Relaxed structures: In0.875Ga0.125As/AlAs0.5625Sb0.4375 on In0.375Al0.625As(001)

Each layer is strained to the substrate's lattice, and an alloy is one quasirandom cell.

A superlattice of the two layers (Al24As39Ga3In21Sb9), relaxed in r2SCAN:
96
Lattice="8.235 0 0 0 8.235 0 0 0 36.558" pbc="T T T"
In 8.234 0.009 0.647
In 4.12 0.088 0.729
In 0.029 4.103 0.701
Ga 4.092 4.047 0.762
As 2.141 4.081 2.25
As 6.097 4.092 2.189
As 2.035 0.027 2.287
As 6.202 0.017 2.277
In 2.074 6.165 3.833
In 6.159 6.151 3.813
In 2.054 2.063 3.92
In 6.184 2.079 3.863
As 4.125 6.176 5.436
As 8.227 6.166 5.415
As 4.147 2.053 5.488
As 8.209 2.063 5.504
In 4.147 4.138 7.055
In 8.208 4.148 7.066
In 4.145 8.209 7.063
In 8.205 8.199 7.073
As 2.064 4.119 8.607
As 2.071 8.233 8.631
As 6.173 4.218 8.71
As 6.16 8.131 8.733
In 2.087 2.074 10.213
In 6.159 2.069 10.209
In 2.083 6.161 10.212
Ga 6.159 6.161 10.216
As 8.139 6.18 11.665
As 0.003 2.047 11.763
As 4.218 6.091 11.751
As 4.126 2.148 11.852
Ga 4.155 4.145 13.281
In 8.206 4.14 13.295
In 4.137 8.208 13.313
In 8.219 8.204 13.32
As 2.165 4.154 14.73
As 6.076 4.129 14.82
As 2.064 8.208 14.892
As 6.174 8.224 14.93
In 2.098 2.12 16.379
In 2.08 6.119 16.45
In 6.142 2.087 16.459
In 6.156 6.148 16.492
As 0.03 2.106 17.995
As 4.09 2.086 18.088
As 0.018 6.134 18.067
As 4.099 6.146 18.113
Al 0.09 0.03 19.329
Al 4.018 0.003 19.408
Al 0.002 4.089 19.459
Al 4.117 4.111 19.508
As 2.027 0.021 20.845
Sb 6.199 0.017 20.881
As 2.039 4.099 20.861
As 6.198 4.09 20.899
Al 1.978 6.176 22.204
Al 2.044 2.064 22.277
Al 6.181 2.147 22.427
Al 6.284 6.075 22.354
As 0.052 2.074 23.748
As 4.056 2.077 23.743
As 0.07 6.161 23.755
Sb 4.076 6.168 23.795
Al 0.096 0.007 25.135
Al 0.11 4.111 25.155
Al 4.006 0.133 25.255
Al 3.99 3.993 25.277
As 2.01 0.041 26.701
Sb 6.208 0.048 26.706
As 2.006 4.076 26.71
Sb 6.208 4.075 26.714
Al 2.04 6.166 28.044
Al 1.951 2.07 28.166
Al 6.172 6.184 28.262
Al 6.315 2.056 28.388
As 0.086 2.074 29.789
Sb 4.067 2.074 29.76
Sb 0.06 6.172 29.783
Sb 4.038 6.156 29.765
Al 3.973 0.002 31.349
Al 0.123 0.117 31.273
Al 0.035 4.011 31.315
Al 4.092 4.108 31.419
As 6.213 4.07 32.734
As 2.03 0.043 32.84
Sb 6.182 0.03 32.775
As 2.027 4.084 32.788
Al 1.963 6.157 34.144
Al 6.289 6.048 34.196
Al 2.071 2.093 34.266
Al 6.154 2.172 34.316
As 0.009 2.083 35.612
As 0.024 6.148 35.625
As 4.1 2.18 35.712
Sb 4.11 6.077 35.679
